Relaxed structures from a DFT study of In on Si's site at the 30° Shockley partial in Si (Fd-3m)

They can include metastable forms and reference structures, such as a clean host or a free molecule. Learned potentials proposed many of the starting structures, and made any amorphous part.

The defect in the dipole's cell (InSi575, net moment 1 μB), relaxed in r2SCAN:
576
Lattice="20.5541 -18.8822 0.9265 19.5229 18.8822 -0.7957 0 0 15.3992" pbc="T T T"
Si 11.99 9.03 -0.323
Si 27.567 9.825 -0.257
Si 16.5 5.889 -0.152
Si 25.384 6.67 -0.166
Si 25.362 9.019 -0.179
Si 14.231 9.811 -0.209
Si 14.254 12.18 -0.195
Si 16.551 3.533 -0.083
Si 23.228 3.53 -0.063
Si 23.173 5.883 -0.119
Si 18.725 6.669 -0.122
Si 18.705 9.026 -0.141
Si 20.929 9.808 -0.134
Si 20.937 12.165 -0.109
Si 23.157 12.95 -0.132
Si 16.495 12.959 -0.126
Si 16.553 15.322 -0.055
Si 23.193 15.306 -0.069
Si 21.02 2.741 -0.041
Si 18.798 16.111 -0.026
Si 12.38 -0.41 0.142
Si 18.914 -0.397 0.086
Si 14.552 0.39 0.07
Si 21.118 0.387 0.067
Si 12.422 -2.778 0.269
Si 25.758 -2.749 0.255
Si 28.061 -6.695 0.398
Si 10.287 -6.034 0.44
Si 10.284 -3.726 0.439
Si 30.276 -3.519 0.428
Si 30.285 -5.887 0.494
Si 8.047 -6.725 0.559
Si 32.539 -2.891 0.727
Si 5.877 -2.772 0.671
Si 5.955 -0.391 0.846
Si 3.792 0.411 0.937
Si 39.55 -0.403 1.063
Si 37.358 0.406 1.112
In 32.78 -0.401 1.218
Si 4.066 2.765 1.16
Si 6.334 3.53 1.241
Si 6.376 5.893 1.317
Si 33.123 3.589 1.445
Si 33.136 5.934 1.49
Si 8.626 6.645 1.517
Si 28.702 6.717 1.623
Si 28.688 9.055 1.639
Si 10.873 9.838 1.576
Si 9.188 -0.624 1.718
Si 10.951 2.694 1.679
Si 30.901 2.876 1.694
Si 13.136 5.881 1.678
Si 26.507 5.895 1.748
Si 15.356 9.032 1.73
Si 13.174 3.517 1.762
Si 26.551 3.541 1.803
Si 19.843 5.882 1.812
Si 15.367 6.669 1.756
Si 22.06 6.665 1.805
Si 22.037 9.018 1.788
Si 17.587 9.813 1.778
Si 24.254 9.8 1.754
Si 24.253 12.149 1.775
Si 17.603 12.174 1.802
Si 19.834 12.956 1.823
Si 17.68 2.745 1.864
Si 24.352 2.743 1.862
Si 19.898 3.527 1.872
Si 19.885 15.314 1.892
Si 22.112 16.108 1.879
Si 15.597 -0.399 2.044
Si 22.272 -0.4 1.983
Si 28.782 -0.381 1.983
Si 11.247 0.368 2.039
Si 17.802 0.392 2.007
Si 24.478 0.389 1.95
Si 17.966 -16.106 2.097
Si 20.192 -15.316 2.077
Si 20.177 -3.535 2.116
Si 15.725 -2.753 2.131
Si 22.395 -2.753 2.121
Si 20.242 -12.958 2.152
Si 15.822 -12.156 2.209
Si 22.471 -12.177 2.167
Si 15.821 -9.807 2.235
Si 22.486 -9.818 2.198
Si 18.038 -9.024 2.195
Si 24.717 -9.042 2.243
Si 18.014 -6.671 2.183
Si 24.704 -6.68 2.224
Si 13.57 -5.905 2.247
Si 20.232 -5.889 2.172
Si 13.527 -3.552 2.195
Si 26.899 -3.532 2.221
Si 26.934 -5.896 2.298
Si 9.17 -2.883 2.329
Si 29.122 -2.71 2.294
Si 29.197 -9.856 2.4
Si 11.387 -9.064 2.356
Si 11.375 -6.726 2.376
Si 30.778 0.655 2.422
Si 31.441 -6.663 2.456
Si 6.942 -5.955 2.502
Si 6.961 -3.617 2.546
Si 33.693 -5.905 2.65
Si 33.721 -3.535 2.696
Si 7.259 0.367 2.695
Si 35.989 -2.76 2.794
Si 2.721 -0.406 2.854
Si 0.532 0.402 2.905
Si 36.27 -0.404 3.031
Si 7.479 2.707 3.149
Si 34.153 0.499 3.247
Si 34.22 2.836 3.363
Si 32.028 6.718 3.433
Si 9.749 3.433 3.536
Si 9.753 5.823 3.476
Si 11.991 9.029 3.528
Si 29.789 3.734 3.578
Si 29.785 6.04 3.567
Si 11.988 6.648 3.576
Si 14.23 9.812 3.643
Si 27.582 9.812 3.592
Si 14.319 2.737 3.728
Si 27.654 2.766 3.732
Si 16.495 5.885 3.697
Si 23.183 5.882 3.728
Si 18.721 6.668 3.727
Si 25.394 6.674 3.68
Si 18.705 9.026 3.706
Si 25.368 9.024 3.669
Si 20.93 9.809 3.714
Si 14.25 12.182 3.661
Si 20.944 12.166 3.737
Si 16.49 12.961 3.727
Si 23.167 12.951 3.715
Si 21.027 2.743 3.806
Si 16.545 3.527 3.768
Si 23.236 3.528 3.784
Si 16.536 15.325 3.795
Si 23.216 15.309 3.775
Si 18.782 16.109 3.828
Si 18.956 -0.395 3.923
Si 25.497 -0.402 3.937
Si 21.159 0.389 3.905
Si 27.662 0.395 3.879
Si 21.278 -16.112 3.994
Si 23.52 -15.319 4.019
Si 19.056 -2.749 4.03
Si 12.228 -0.428 4.048
Si 14.44 0.387 3.951
Si 16.904 -15.28 4.05
Si 23.577 -12.96 4.095
Si 16.929 -12.933 4.118
Si 19.147 -12.157 4.087
Si 19.149 -9.805 4.118
Si 21.372 -9.028 4.12
Si 21.349 -6.673 4.106
Si 16.902 -5.89 4.109
Si 23.573 -5.897 4.133
Si 16.848 -3.538 4.056
Si 23.521 -3.542 4.069
Si 12.415 -2.774 4.125
Si 25.739 -2.749 4.109
Si 25.819 -12.186 4.16
Si 25.843 -9.819 4.182
Si 14.713 -9.026 4.17
Si 14.692 -6.678 4.16
Si 28.09 -6.658 4.249
Si 12.508 -9.832 4.251
Si 28.083 -9.039 4.297
Si 10.244 -5.914 4.296
Si 30.328 -5.834 4.343
Si 10.225 -3.553 4.301
Si 30.34 -3.442 4.281
Si 8.045 -6.725 4.41
Si 5.919 -2.791 4.512
Si 32.623 -2.71 4.628
Si 6.136 -0.43 4.632
Si 3.93 0.393 4.738
Si 30.901 0.641 4.82
Si 39.5 -0.406 4.947
Si 37.307 0.402 5.011
Si 4.086 2.757 4.999
Si 32.968 -0.379 5.052
Si 6.349 3.521 5.074
Si 6.387 5.889 5.158
Si 33.127 3.654 5.292
Si 33.136 5.981 5.349
Si 30.927 2.9 5.421
Si 8.632 6.647 5.361
Si 10.874 9.845 5.424
Si 10.924 2.68 5.544
Si 13.128 5.868 5.531
Si 28.692 6.733 5.527
Si 28.685 9.067 5.517
Si 13.16 3.501 5.616
Si 26.498 5.901 5.606
Si 15.362 6.66 5.606
Si 15.356 9.023 5.577
Si 22.037 9.017 5.635
Si 17.588 9.808 5.626
Si 24.253 9.797 5.603
Si 24.25 12.145 5.628
Si 17.609 12.169 5.646
Si 28.954 -0.356 5.735
Si 17.686 2.745 5.71
Si 24.343 2.746 5.722
Si 19.901 3.529 5.719
Si 26.541 3.548 5.653
Si 19.845 5.883 5.658
Si 22.062 6.664 5.65
Si 19.84 12.953 5.668
Si 19.894 15.312 5.732
Si 22.123 16.108 5.717
Si 15.633 -0.4 5.849
Si 17.829 0.393 5.828
Si 20.187 -15.314 5.934
Si 22.235 -0.401 5.868
Si 24.426 0.392 5.855
Si 17.959 -16.112 5.959
Si 20.238 -12.956 6.005
Si 22.468 -12.171 6.02
Si 22.487 -9.812 6.048
Si 18.04 -9.019 6.048
Si 18.013 -6.668 6.038
Si 20.229 -5.889 6.025
Si 13.534 -3.555 6.044
Si 20.173 -3.535 5.97
Si 15.731 -2.753 5.973
Si 22.388 -2.753 5.976
Si 11.093 0.349 5.988
Si 15.829 -12.143 6.059
Si 15.824 -9.797 6.087
Si 24.72 -9.033 6.095
Si 24.713 -6.67 6.072
Si 13.575 -5.907 6.09
Si 26.946 -5.88 6.145
Si 26.913 -3.512 6.066
Si 29.148 -2.691 6.136
Si 29.202 -9.852 6.248
Si 11.387 -9.065 6.182
Si 11.378 -6.729 6.177
Si 31.443 -6.653 6.308
Si 9.145 -2.874 6.307
Si 6.936 -5.959 6.357
Si 6.944 -3.622 6.423
Si 33.689 -5.892 6.502
Si 33.725 -3.52 6.573
Si 2.786 -0.405 6.648
Si 7.099 0.395 6.644
Si 35.99 -2.759 6.66
Si 0.595 0.401 6.712
Si 36.153 -0.395 6.92
Si 9.146 -0.621 6.96
Si 7.451 2.725 7.018
Si 33.943 0.426 7.051
Si 34.161 2.789 7.182
Si 9.747 5.83 7.328
Si 32.024 6.736 7.293
Si 9.734 3.442 7.391
Si 29.844 3.568 7.416
Si 29.824 5.924 7.411
Si 11.985 6.65 7.425
Si 11.992 9.03 7.374
Si 27.565 9.829 7.446
Si 16.502 5.885 7.544
Si 25.382 6.672 7.535
Si 25.361 9.021 7.521
Si 14.233 9.81 7.486
Si 14.258 12.179 7.5
Si 14.332 2.736 7.574
Si 27.658 2.77 7.575
Si 16.552 3.53 7.615
Si 23.227 3.532 7.638
Si 23.172 5.885 7.581
Si 18.726 6.668 7.576
Si 18.707 9.026 7.555
Si 20.931 9.807 7.563
Si 20.94 12.163 7.587
Si 23.16 12.949 7.566
Si 16.5 12.955 7.571
Si 16.56 15.314 7.64
Si 23.195 15.305 7.628
Si 27.83 0.422 7.667
Si 21.018 2.743 7.659
Si 18.803 16.107 7.671
Si 21.295 -16.113 7.837
Si 12.382 -0.411 7.842
Si 18.91 -0.396 7.788
Si 25.622 -0.395 7.75
Si 14.553 0.389 7.77
Si 21.113 0.389 7.773
Si 16.863 -15.313 7.902
Si 23.534 -15.321 7.858
Si 23.584 -12.962 7.938
Si 19.133 -12.17 7.939
Si 16.839 -3.535 7.908
Si 23.529 -3.535 7.917
Si 19.047 -2.749 7.883
Si 16.91 -12.955 7.969
Si 25.826 -12.192 8.003
Si 19.146 -9.813 7.967
Si 25.845 -9.823 8.029
Si 14.707 -9.027 8.023
Si 21.37 -9.031 7.97
Si 14.681 -6.678 8.014
Si 21.353 -6.673 7.955
Si 16.892 -5.888 7.961
Si 23.579 -5.893 7.981
Si 12.422 -2.778 7.968
Si 25.755 -2.746 7.956
Si 12.49 -9.805 8.109
Si 28.084 -9.04 8.145
Si 28.087 -6.659 8.1
Si 10.287 -6.033 8.14
Si 10.284 -3.726 8.138
Si 30.326 -3.444 8.139
Si 30.322 -5.835 8.197
Si 8.047 -6.722 8.261
Si 5.879 -2.773 8.368
Si 32.598 -2.714 8.506
Si 5.962 -0.392 8.54
Si 3.801 0.411 8.629
Si 39.563 -0.408 8.753
Si 37.373 0.398 8.801
Si 4.07 2.765 8.858
Si 6.336 3.531 8.939
Si 32.815 -0.375 8.97
Si 6.379 5.895 9.016
Si 33.117 3.615 9.147
Si 33.133 5.953 9.191
Si 8.628 6.647 9.214
Si 28.697 6.726 9.331
Si 28.685 9.063 9.345
Si 10.876 9.839 9.272
Si 9.188 -0.624 9.416
Si 10.951 2.693 9.378
Si 30.909 2.878 9.375
Si 13.137 5.878 9.375
Si 15.36 9.021 9.421
Si 13.174 3.515 9.46
Si 26.549 3.545 9.506
Si 19.842 5.884 9.512
Si 26.503 5.899 9.451
Si 15.369 6.662 9.451
Si 22.059 6.666 9.506
Si 22.037 9.019 9.488
Si 17.59 9.809 9.476
Si 24.253 9.801 9.455
Si 24.253 12.15 9.475
Si 17.608 12.169 9.499
Si 19.838 12.952 9.52
Si 17.68 2.745 9.565
Si 24.35 2.746 9.564
Si 19.897 3.529 9.573
Si 19.89 15.309 9.589
Si 22.116 16.106 9.576
Si 15.596 -0.398 9.745
Si 22.269 -0.399 9.688
Si 28.83 -0.376 9.664
Si 11.248 0.368 9.738
Si 17.8 0.393 9.71
Si 24.474 0.392 9.658
Si 17.97 -16.115 9.795
Si 20.194 -15.317 9.775
Si 20.176 -3.534 9.816
Si 15.725 -2.752 9.832
Si 22.392 -2.752 9.821
Si 20.242 -12.96 9.851
Si 15.822 -12.154 9.91
Si 22.471 -12.177 9.866
Si 15.822 -9.805 9.935
Si 22.487 -9.818 9.897
Si 18.037 -9.024 9.895
Si 24.719 -9.04 9.942
Si 18.014 -6.671 9.882
Si 24.707 -6.678 9.922
Si 13.569 -5.902 9.948
Si 20.231 -5.889 9.871
Si 13.527 -3.55 9.896
Si 26.9 -3.527 9.92
Si 26.939 -5.89 9.998
Si 9.17 -2.883 10.029
Si 29.125 -2.705 9.998
Si 30.894 0.614 9.975
Si 29.201 -9.852 10.098
Si 11.384 -9.055 10.061
Si 11.373 -6.72 10.079
Si 31.45 -6.661 10.153
Si 6.941 -5.954 10.204
Si 6.961 -3.616 10.246
Si 33.701 -5.909 10.342
Si 33.748 -3.543 10.409
Si 7.259 0.366 10.394
Si 36.016 -2.773 10.498
Si 2.738 -0.408 10.545
Si 0.555 0.4 10.589
Si 36.303 -0.418 10.716
Si 34.138 0.384 10.79
Si 7.479 2.705 10.848
Si 34.205 2.762 11.014
Si 32.027 6.722 11.134
Si 9.749 3.431 11.234
Si 9.753 5.822 11.173
Si 11.992 9.024 11.224
Si 29.798 3.713 11.271
Si 29.789 6.023 11.262
Si 11.988 6.645 11.273
Si 14.235 9.796 11.332
Si 27.58 9.814 11.296
Si 14.26 12.157 11.343
Si 14.318 2.737 11.428
Si 27.658 2.767 11.432
Si 16.494 5.885 11.398
Si 23.181 5.884 11.43
Si 18.72 6.668 11.428
Si 25.392 6.676 11.382
Si 18.705 9.026 11.407
Si 25.367 9.026 11.37
Si 20.929 9.809 11.415
Si 20.944 12.166 11.438
Si 16.496 12.95 11.425
Si 23.167 12.952 11.416
Si 21.027 2.744 11.507
Si 16.544 3.527 11.468
Si 23.235 3.53 11.486
Si 16.549 15.311 11.501
Si 23.215 15.31 11.476
Si 18.792 16.104 11.526
Si 18.955 -0.395 11.625
Si 25.529 -0.399 11.627
Si 21.158 0.39 11.608
Si 27.705 0.398 11.566
Si 21.284 -16.114 11.691
Si 16.887 -15.314 11.744
Si 23.523 -15.319 11.716
Si 19.056 -2.749 11.731
Si 12.226 -0.427 11.749
Si 14.438 0.388 11.652
Si 16.919 -12.957 11.815
Si 23.578 -12.961 11.793
Si 19.138 -12.17 11.785
Si 19.145 -9.814 11.816
Si 21.368 -9.033 11.818
Si 21.348 -6.676 11.804
Si 16.902 -5.89 11.809
Si 23.573 -5.899 11.831
Si 16.848 -3.538 11.756
Si 23.521 -3.542 11.767
Si 12.415 -2.773 11.826
Si 25.74 -2.749 11.807
Si 25.82 -12.187 11.858
Si 25.843 -9.82 11.88
Si 14.713 -9.026 11.87
Si 14.692 -6.678 11.86
Si 28.09 -6.662 11.947
Si 12.508 -9.83 11.953
Si 28.084 -9.042 11.995
Si 10.243 -5.911 11.999
Si 30.33 -5.844 12.04
Si 10.224 -3.551 12.003
Si 30.345 -3.455 11.979
Si 8.044 -6.722 12.113
Si 5.918 -2.79 12.212
Si 32.636 -2.739 12.329
Si 6.135 -0.429 12.334
Si 3.928 0.392 12.44
Si 30.954 0.602 12.435
Si 39.534 -0.411 12.626
Si 33.023 -0.406 12.679
Si 37.359 0.396 12.68
Si 4.085 2.755 12.698
Si 6.348 3.518 12.773
Si 6.385 5.885 12.857
Si 33.139 3.616 12.961
Si 33.141 5.954 13.033
Si 30.943 2.855 13.1
Si 8.631 6.641 13.059
Si 10.872 9.834 13.121
Si 10.923 2.681 13.244
Si 13.126 5.87 13.231
Si 28.699 6.72 13.224
Si 28.688 9.057 13.215
Si 13.159 3.502 13.316
Si 26.501 5.899 13.305
Si 15.361 6.661 13.306
Si 15.354 9.024 13.277
Si 22.036 9.018 13.337
Si 17.587 9.807 13.328
Si 24.252 9.798 13.304
Si 24.248 12.147 13.33
Si 29.002 -0.367 13.417
Si 17.684 2.746 13.411
Si 24.347 2.745 13.42
Si 19.9 3.529 13.42
Si 26.545 3.546 13.354
Si 19.844 5.884 13.359
Si 22.061 6.665 13.352
Si 17.608 12.168 13.351
Si 19.839 12.954 13.37
Si 19.894 15.312 13.436
Si 22.123 16.109 13.419
Si 15.631 -0.399 13.549
Si 17.827 0.394 13.528
Si 24.444 0.39 13.546
Si 20.19 -15.315 13.63
Si 22.247 -0.401 13.563
Si 17.967 -16.115 13.651
Si 20.239 -12.957 13.702
Si 22.468 -12.173 13.718
Si 22.486 -9.814 13.746
Si 18.039 -9.023 13.746
Si 18.013 -6.671 13.736
Si 20.23 -5.89 13.724
Si 13.533 -3.555 13.744
Si 20.174 -3.536 13.668
Si 15.73 -2.753 13.673
Si 22.39 -2.754 13.675
Si 11.09 0.349 13.689
Si 15.828 -12.152 13.754
Si 15.824 -9.804 13.784
Si 24.719 -9.037 13.793
Si 24.709 -6.674 13.769
Si 13.575 -5.907 13.79
Si 26.943 -5.888 13.843
Si 26.909 -3.519 13.761
Si 29.144 -2.709 13.827
Si 29.198 -9.86 13.946
Si 11.388 -9.068 13.883
Si 11.378 -6.73 13.878
Si 31.439 -6.668 14.006
Si 9.143 -2.872 14.008
Si 6.934 -5.957 14.059
Si 6.942 -3.62 14.125
Si 33.699 -5.937 14.178
Si 33.739 -3.586 14.249
Si 7.094 0.395 14.348
Si 35.991 -2.767 14.354
Si 2.781 -0.404 14.353
Si 0.588 0.399 14.414
Si 36.23 -0.401 14.574
Si 34.076 0.452 14.6
Si 9.143 -0.62 14.662
Si 7.449 2.725 14.719
Si 34.188 2.796 14.862
Si 9.746 5.83 15.029
Si 32.032 6.713 14.984
Si 9.733 3.442 15.091
Si 29.858 3.537 15.107
Si 29.834 5.9 15.103
Si 11.984 6.65 15.126
Si 14.331 2.737 15.274
Si 27.664 2.764 15.272
Si 25.639 -0.397 15.442
Si 27.853 0.419 15.352
Si 21.29 -16.115 15.536
Si 16.877 -15.3 15.593
Si 23.529 -15.326 15.558
Si 23.578 -12.968 15.637
Si 19.139 -12.165 15.637
Si 16.84 -3.536 15.607
Si 23.532 -3.535 15.616
Si 19.048 -2.75 15.582
Si 16.919 -12.946 15.667
Si 25.819 -12.203 15.703
Si 19.149 -9.81 15.666
Si 25.834 -9.838 15.728
Si 14.707 -9.032 15.72
Si 21.372 -9.029 15.669
Si 14.682 -6.682 15.712
Si 21.355 -6.672 15.654
Si 16.892 -5.89 15.66
Si 23.581 -5.893 15.68
Si 12.495 -9.821 15.804
Si 28.069 -9.066 15.844
